Relaxed surfaces of Al12Nb (Im-3)

Miller indices refer to the conventional cell with roughly a = 7.6 Å. A slab's termination, or an adsorbate's site, needn't be the most stable one. Unless it was free, the lattice is the bulk crystal's, which may come from another functional.

A (100) slab (24 Al and 2 Nb atoms), relaxed in RPBE:
26
Lattice="7.7112 0 0 0 7.7112 0 0 0 21.5653" pbc="T T F"
Al 0 1.336 7.648
Al 1.383 3.856 7.565
Al 6.328 3.856 7.565
Al 0 6.375 7.648
Nb 3.856 3.856 8.778
Al 2.446 1.471 8.851
Al 5.266 1.471 8.851
Al 2.446 6.24 8.851
Al 5.266 6.24 8.851
Al 1.477 3.856 10.338
Al 6.235 3.856 10.338
Al 0 1.426 10.398
Al 0 6.285 10.398
Al 2.379 0 11.227
Al 5.332 0 11.227
Al 3.856 2.43 11.168
Al 3.856 5.282 11.168
Al 1.41 2.385 12.714
Al 6.301 2.385 12.714
Al 1.41 5.327 12.714
Al 6.301 5.327 12.714
Nb 0 0 12.787
Al 3.856 2.52 13.917
Al 3.856 5.191 13.917
Al 2.472 0 14
Al 5.239 0 14

A (100) slab with N added as an adsorbate (24 Al, 1 N and 2 Nb atoms), relaxed in RPBE with the first 13 atoms held:
27
Lattice="7.7112 0 0 0 7.7112 0 0 0 21.5653" pbc="T T F"
Al 1.383 3.856 6.315
Al 6.328 3.856 6.315
Al 0 1.336 6.398
Al 0 6.375 6.398
Nb 3.856 3.856 7.528
Al 2.446 1.471 7.601
Al 5.266 1.471 7.601
Al 2.446 6.24 7.601
Al 5.266 6.24 7.601
Al 0 1.426 9.148
Al 1.477 3.856 9.088
Al 6.235 3.856 9.088
Al 0 6.285 9.148
Al 3.855 2.442 9.921
Al 3.856 5.303 9.926
Al 2.382 0.016 10.026
Al 5.329 0.016 10.026
Al 1.408 2.405 11.435
Al 6.302 2.404 11.434
Nb 0 0.007 11.533
Al 1.43 5.342 11.492
Al 6.281 5.342 11.492
Al 3.855 2.369 12.727
Al 3.856 4.962 12.678
Al 2.265 7.623 13.004
Al 5.444 7.624 13.002
N 3.855 0.693 13.509

A (310) slab (36 Al and 3 Nb atoms), relaxed in RPBE:
39
Lattice="7.7112 0 0 -3.8556 12.1926 0 0 0 20.8787" pbc="T T F"
Al -1.502 8.408 7.634
Al 1.498 8.416 7.639
Al 0.001 0.377 7.654
Al 3.856 4.215 7.922
Nb 3.855 9.845 7.965
Al 2.489 1.669 8.077
Al 5.224 1.673 8.076
Al -1.499 5.618 8.209
Al 1.502 5.622 8.214
Al 3.853 7.149 8.433
Al -1.464 11.145 8.394
Al 1.467 11.149 8.401
Al 0 2.957 8.491
Al 0 7.597 9.751
Al 2.422 3.5 10.122
Al 5.289 3.498 10.122
Al -2.419 9.033 10.194
Al 2.42 9.033 10.195
Al 3.854 11.506 10.2
Nb 0 4.877 10.439
Al 2.419 0.721 10.684
Al 5.291 0.721 10.683
Al 0.001 10.44 10.679
Al 2.422 6.256 10.757
Al 5.289 6.254 10.757
Al 0 2.157 11.127
Al 3.858 2.605 12.446
Al 0 6.797 12.388
Al -2.391 10.802 12.485
Al 2.389 10.797 12.478
Al 1.499 4.137 12.67
Al 6.209 4.132 12.665
Al -2.489 8.085 12.801
Al 2.487 8.081 12.802
Nb 0 12.102 12.914
Al 3.855 5.539 12.957
Al 1.502 1.346 13.245
Al 6.214 1.338 13.24
Al -0.001 9.377 13.225

A (310) slab with N added as an adsorbate (36 Al, 1 N and 3 Nb atoms), relaxed in RPBE with the first 20 atoms held:
40
Lattice="7.7112 0 0 -3.8556 12.1926 0 0 0 20.8787" pbc="T T F"
Al 0.001 0.377 6.404
Al -1.502 8.408 6.384
Al 1.498 8.416 6.389
Al 3.856 4.215 6.672
Nb 3.855 9.845 6.715
Al 2.489 1.669 6.827
Al 5.224 1.673 6.826
Al -1.499 5.618 6.959
Al 1.502 5.622 6.964
Al -1.464 11.145 7.144
Al 0 2.957 7.241
Al 3.853 7.149 7.183
Al 1.467 11.149 7.151
Al 0 7.597 8.501
Al 2.422 3.5 8.872
Al 5.289 3.498 8.872
Al -2.419 9.033 8.944
Al 2.42 9.033 8.945
Al 3.854 11.506 8.95
Nb 0 4.877 9.189
Al 2.416 0.718 9.436
Al 5.281 0.723 9.442
Al 2.436 6.27 9.508
Al 5.301 6.254 9.492
Al -0.009 10.409 9.479
Al 0 2.16 9.871
Al 3.85 2.617 11.218
Al 0.163 6.74 11.24
Al -2.393 10.823 11.199
Al 2.368 10.807 11.24
Al 1.501 4.11 11.398
Al 6.204 4.127 11.395
Al -2.49 8.047 11.594
Al 2.584 8.125 11.556
Al 3.842 5.502 11.673
Nb -0.016 12.121 11.7
Al 1.482 1.356 11.997
Al 6.216 1.362 11.99
Al 0.089 9.457 12.226
N -0.814 7.857 12.338

A (310) slab with N added as an adsorbate (36 Al, 1 N and 3 Nb atoms), relaxed in RPBE with the first 20 atoms held:
40
Lattice="7.7112 0 0 -3.8556 12.1926 0 0 0 20.8787" pbc="T T F"
Al 0.001 0.377 6.404
Al -1.502 8.408 6.384
Al 1.498 8.416 6.389
Al 3.856 4.215 6.672
Nb 3.855 9.845 6.715
Al 2.489 1.669 6.827
Al 5.224 1.673 6.826
Al -1.499 5.618 6.959
Al 1.502 5.622 6.964
Al -1.464 11.145 7.144
Al 0 2.957 7.241
Al 3.853 7.149 7.183
Al 1.467 11.149 7.151
Al 0 7.597 8.501
Al 2.422 3.5 8.872
Al 5.289 3.498 8.872
Al -2.419 9.033 8.944
Al 2.42 9.033 8.945
Al 3.854 11.506 8.95
Nb 0 4.877 9.189
Al 2.421 0.704 9.414
Al 5.286 0.714 9.427
Al -0.002 10.426 9.439
Al 2.435 6.252 9.495
Al 5.285 6.257 9.488
Al 0.006 2.156 9.844
Al 3.853 2.596 11.237
Al -0.01 6.879 11.198
Al -2.387 10.797 11.238
Al 2.4 10.799 11.244
Al 1.569 4.119 11.468
Al 6.154 4.101 11.479
Al -2.502 8.111 11.523
Al 2.483 8.102 11.54
N 0.001 5.089 11.697
Al 3.86 5.554 11.684
Nb 0.004 12.106 11.668
Al 1.486 1.321 11.969
Al 6.224 1.337 11.979
Al -0.005 9.426 12.035

A (310) slab with N added as an adsorbate (36 Al, 1 N and 3 Nb atoms), relaxed in RPBE with the first 20 atoms held:
40
Lattice="7.7112 0 0 -3.8556 12.1926 0 0 0 20.8787" pbc="T T F"
Al 0.001 0.377 6.404
Al -1.502 8.408 6.384
Al 1.498 8.416 6.389
Al 3.856 4.215 6.672
Nb 3.855 9.845 6.715
Al 2.489 1.669 6.827
Al 5.224 1.673 6.826
Al -1.499 5.618 6.959
Al 1.502 5.622 6.964
Al -1.464 11.145 7.144
Al 0 2.957 7.241
Al 3.853 7.149 7.183
Al 1.467 11.149 7.151
Al 0 7.597 8.501
Al 2.422 3.5 8.872
Al 5.289 3.498 8.872
Al -2.419 9.033 8.944
Al 2.42 9.033 8.945
Al 3.854 11.506 8.95
Nb 0 4.877 9.189
Al 2.389 0.709 9.421
Al 5.206 0.686 9.436
Al 5.338 6.307 9.447
Al 2.471 6.299 9.465
Al -0.04 10.406 9.461
Al -0.044 2.067 9.814
Al -0.094 6.792 11.15
Al 3.857 2.637 11.204
Al 2.293 10.682 11.252
Al -2.519 10.793 11.288
Al 1.74 4.475 11.35
Al 6.471 3.882 11.453
Al 2.418 8.006 11.584
Al 5.152 8.09 11.556
Al 4.148 5.525 11.719
Nb -0.125 12.094 11.667
N -0.232 2.12 11.823
Al -0.12 9.362 12.047
Al 1.523 1.419 12.125
Al 5.999 1.044 12.218

A (110) slab with N added as an adsorbate (24 Al, 1 N and 2 Nb atoms), relaxed in RPBE with the first 19 atoms held:
27
Lattice="6.6781 0 0 -2.226 6.2962 0 0 0 25.7193" pbc="T T F"
Al 6.076 0.426 6.6
Al 0.069 2.916 7.307
Al 1.726 5.259 7.307
Al 1.787 0.611 7.858
Al 4.472 4.408 7.858
Al 4.345 1.65 8.234
Nb 2.246 3.134 8.942
Al 0.024 4.705 9.582
Al 0.043 1.751 9.907
Al 2.816 5.672 9.907
Al 2.803 0.977 10.594
Al 4.465 3.327 10.594
Al 1.664 3.546 11.631
Al -1.664 5.899 11.589
Al -0.577 2.171 12.626
Al 2.213 6.117 12.626
Al 2.183 1.397 13.312
Al 3.862 3.772 13.312
Al -0.024 4.739 13.637
Nb 6.642 0 14.278
Al 4.596 1.571 14.98
Al 0.519 2.626 15.493
Al 2.202 5.288 15.603
Al 4.839 4.133 15.921
Al 1.823 0.213 15.997
N 3.587 0.59 16.448
Al 2.993 2.457 16.884

A (110) slab with N added as an adsorbate (24 Al, 1 N and 2 Nb atoms), relaxed in RPBE with the first 19 atoms held:
27
Lattice="6.6781 0 0 -2.226 6.2962 0 0 0 25.7193" pbc="T T F"
Al 6.076 0.426 6.6
Al 0.069 2.916 7.307
Al 1.726 5.259 7.307
Al 1.787 0.611 7.858
Al 4.472 4.408 7.858
Al 4.345 1.65 8.234
Nb 2.246 3.134 8.942
Al 0.024 4.705 9.582
Al 0.043 1.751 9.907
Al 2.816 5.672 9.907
Al 2.803 0.977 10.594
Al 4.465 3.327 10.594
Al 1.664 3.546 11.631
Al -1.664 5.899 11.589
Al -0.577 2.171 12.626
Al 2.213 6.117 12.626
Al 2.183 1.397 13.312
Al 3.862 3.772 13.312
Al -0.024 4.739 13.637
Nb 6.657 0.015 14.367
Al 4.56 1.498 14.976
Al 0.708 2.412 15.535
N 0.518 4.356 15.503
Al 2.414 4.824 15.535
Al 2.225 0.135 15.91
Al 5.066 4.153 15.91
Al 3.134 2.506 16.953

A (110) slab with N added as an adsorbate (24 Al, 1 N and 2 Nb atoms), relaxed in RPBE with the first 19 atoms held:
27
Lattice="6.6781 0 0 -2.226 6.2962 0 0 0 25.7193" pbc="T T F"
Al 6.076 0.426 6.6
Al 0.069 2.916 7.307
Al 1.726 5.259 7.307
Al 1.787 0.611 7.858
Al 4.472 4.408 7.858
Al 4.345 1.65 8.234
Nb 2.246 3.134 8.942
Al 0.024 4.705 9.582
Al 0.043 1.751 9.907
Al 2.816 5.672 9.907
Al 2.803 0.977 10.594
Al 4.465 3.327 10.594
Al 1.664 3.546 11.631
Al -1.664 5.899 11.589
Al -0.577 2.171 12.626
Al 2.213 6.117 12.626
Al 2.183 1.397 13.312
Al 3.862 3.772 13.312
Al -0.024 4.739 13.637
Nb 6.644 0.025 14.317
Al 0.636 2.579 15.193
Al 2.153 5.033 15.376
Al 4.747 1.444 15.562
Al 2.189 0.316 15.895
Al 4.965 4.411 16.013
N 4.661 2.815 16.848
Al 2.799 2.766 16.854

A (110) slab (24 Al and 2 Nb atoms), relaxed in RPBE with the first 19 atoms held:
26
Lattice="6.6781 0 0 -2.226 6.2962 0 0 0 25.7193" pbc="T T F"
Al 6.076 0.426 6.6
Al 0.069 2.916 7.307
Al 1.726 5.259 7.307
Al 1.787 0.611 7.858
Al 4.472 4.408 7.858
Al 4.345 1.65 8.234
Nb 2.246 3.134 8.942
Al 0.024 4.705 9.582
Al 0.043 1.751 9.907
Al 2.816 5.672 9.907
Al 2.803 0.977 10.594
Al 4.465 3.327 10.594
Al 1.664 3.546 11.631
Al -1.664 5.899 11.589
Al -0.577 2.171 12.626
Al 2.213 6.117 12.626
Al 2.183 1.397 13.312
Al 3.862 3.772 13.312
Al -0.024 4.739 13.637
Nb 6.659 0.012 14.276
Al 4.563 1.495 14.985
Al 0.452 2.537 15.359
Al 2.208 5.025 15.37
Al 2.155 0.22 15.923
Al 4.951 4.19 15.919
Al 2.838 2.709 16.618
